Relaxed structures: Pnma Sr3GeO(010) on Fm-3m SrO(100)

1 cell of Sr3GeO(010) on 4 of SrO(100), with [001] along [011]; the film is strained by +2.3% and +2.1% in the plane and −1.0% along its normal. The learned potential PET-MAD placed the film on the substrate, for up to three pairs of terminations. DFT then relaxed up to 6 Å on each side of the interface, with the rest of the substrate held and the rest of the film rigid, and the same atoms of each slab alone.

The interface (10 Ge, 38 O and 58 Sr atoms), relaxed in r2SCAN+rVV10:
106
Lattice="7.2816 0 0 0 7.2816 0 0 0 56" pbc="T T F"
Sr 0 0 6.912
Sr 3.64 0 6.912
Sr 0 3.641 6.912
Sr 3.64 3.641 6.912
O 1.819 1.816 6.983
O 5.46 1.816 6.983
O 1.819 5.457 6.983
O 5.46 5.457 6.983
O 3.639 0.001 9.463
O 7.28 0.001 9.463
Sr 1.821 1.822 9.462
Sr 5.462 1.822 9.462
O 3.639 3.642 9.463
O 7.28 3.642 9.463
Sr 1.821 5.463 9.462
Sr 5.462 5.463 9.462
Sr 0 0 12.043
Sr 3.641 0 12.043
O 1.82 1.82 12.043
O 5.461 1.82 12.043
Sr 0 3.641 12.043
Sr 3.641 3.641 12.043
O 1.82 5.461 12.043
O 5.461 5.461 12.043
O 0 0 14.618
O 3.641 0 14.618
Sr 1.82 1.82 14.618
Sr 5.461 1.82 14.618
O 0 3.641 14.618
O 3.641 3.641 14.618
Sr 1.82 5.461 14.618
Sr 5.461 5.461 14.618
Sr 0 0 17.192
Sr 3.641 0 17.192
O 1.82 1.82 17.192
O 5.461 1.82 17.192
Sr 0 3.641 17.192
Sr 3.641 3.641 17.192
O 1.82 5.461 17.192
O 5.461 5.461 17.192
O 3.669 0.004 19.749
Sr 1.828 1.807 19.721
Sr 1.833 5.475 19.722
Sr 5.455 1.81 19.802
O 3.659 3.637 19.806
O 7.262 3.646 19.767
Sr 5.447 5.472 19.803
O 7.261 7.276 19.812
O 1.788 1.839 22.142
O 1.81 5.443 22.143
Sr 0.065 3.649 22.23
Sr 3.534 3.631 22.332
Sr 3.533 0.018 22.41
Sr 0.097 7.27 22.354
O 5.521 1.878 22.459
O 5.485 5.405 22.476
O 3.96 0.09 24.745
Sr 5.465 1.761 24.962
Sr 5.243 5.536 24.976
Sr 2.93 0.269 26.811
Ge 3.813 3.601 27.025
Sr 0.74 3.93 26.992
Ge 7.159 7.192 26.982
Sr 5.708 1.794 29.067
Sr 5.317 5.474 29.101
O 0.153 3.813 29.399
O 3.664 0.175 29.461
Sr 2.119 2.184 29.777
Sr 1.706 5.853 29.786
Sr 4.152 0.133 31.913
Ge 0.1 0.336 31.912
Sr 6.938 3.745 31.912
Ge 3.716 3.97 31.912
Sr 2.091 2.189 34.116
Sr 1.712 5.83 34.103
O 3.719 0.177 34.404
O 0.079 3.816 34.404
Sr 5.733 1.8 34.706
Sr 5.342 5.442 34.692
Ge 0.06 0.015 36.897
Sr 3.288 0.222 36.896
Ge 3.716 3.667 36.896
Sr 0.5 3.892 36.897
Sr 5.73 1.803 39.089
Sr 5.344 5.446 39.101
O 3.721 0.177 39.388
O 0.077 3.818 39.389
Sr 2.091 2.187 39.678
Sr 1.712 5.832 39.69
Sr 4.152 0.133 41.882
Ge 0.1 0.336 41.881
Sr 6.938 3.745 41.881
Ge 3.716 3.97 41.88
Sr 2.144 2.202 44.039
Sr 1.687 5.874 44.038
O 3.652 0.16 44.344
O 0.16 3.788 44.407
Sr 5.276 5.419 44.73
Sr 5.742 1.738 44.754
Ge 3.812 3.518 46.791
Ge 7.147 7.073 46.844
Sr 0.733 3.978 46.851
Sr 2.894 0.337 47.1
Sr 5.604 1.654 48.861
Sr 5.083 5.433 48.915
O 4.085 0.085 49.067

The strained slab of Pnma Sr3GeO(010) alone (10 Ge, 10 O and 30 Sr atoms), relaxed in r2SCAN+rVV10:
50
Lattice="7.2816 0 0 0 7.2816 0 0 0 38.4" pbc="T T F"
O 4.082 0.106 7.016
Sr 5.079 5.454 7.203
Sr 5.616 1.657 7.263
Sr 2.911 0.338 9.01
Ge 3.835 3.548 9.328
Sr 0.717 3.978 9.29
Ge 7.132 7.12 9.309
Sr 5.716 1.778 11.373
Sr 5.276 5.463 11.4
O 0.152 3.816 11.695
O 3.651 0.184 11.764
Sr 2.13 2.205 12.07
Sr 1.686 5.886 12.078
Sr 4.147 0.149 14.217
Ge 0.095 0.352 14.215
Sr 6.933 3.76 14.215
Ge 3.711 3.986 14.215
Sr 2.086 2.204 16.419
Sr 1.708 5.846 16.406
O 3.715 0.193 16.707
O 0.074 3.832 16.707
Sr 5.728 1.816 17.009
Sr 5.337 5.458 16.995
Ge 0.055 0.031 19.201
Sr 3.284 0.237 19.2
Ge 3.711 3.683 19.199
Sr 0.495 3.908 19.201
Sr 5.725 1.819 21.393
Sr 5.339 5.462 21.404
O 3.716 0.193 21.691
O 0.072 3.834 21.692
Sr 2.086 2.203 21.981
Sr 1.707 5.848 21.993
Sr 4.147 0.149 24.185
Ge 0.095 0.352 24.184
Sr 6.933 3.76 24.184
Ge 3.711 3.986 24.183
Sr 2.139 2.218 26.343
Sr 1.682 5.889 26.341
O 3.647 0.176 26.647
O 0.155 3.804 26.71
Sr 5.271 5.435 27.033
Sr 5.737 1.754 27.058
Ge 3.807 3.534 29.095
Ge 7.142 7.089 29.147
Sr 0.728 3.994 29.154
Sr 2.889 0.353 29.403
Sr 5.599 1.67 31.164
Sr 5.078 5.448 31.218
O 4.08 0.101 31.37
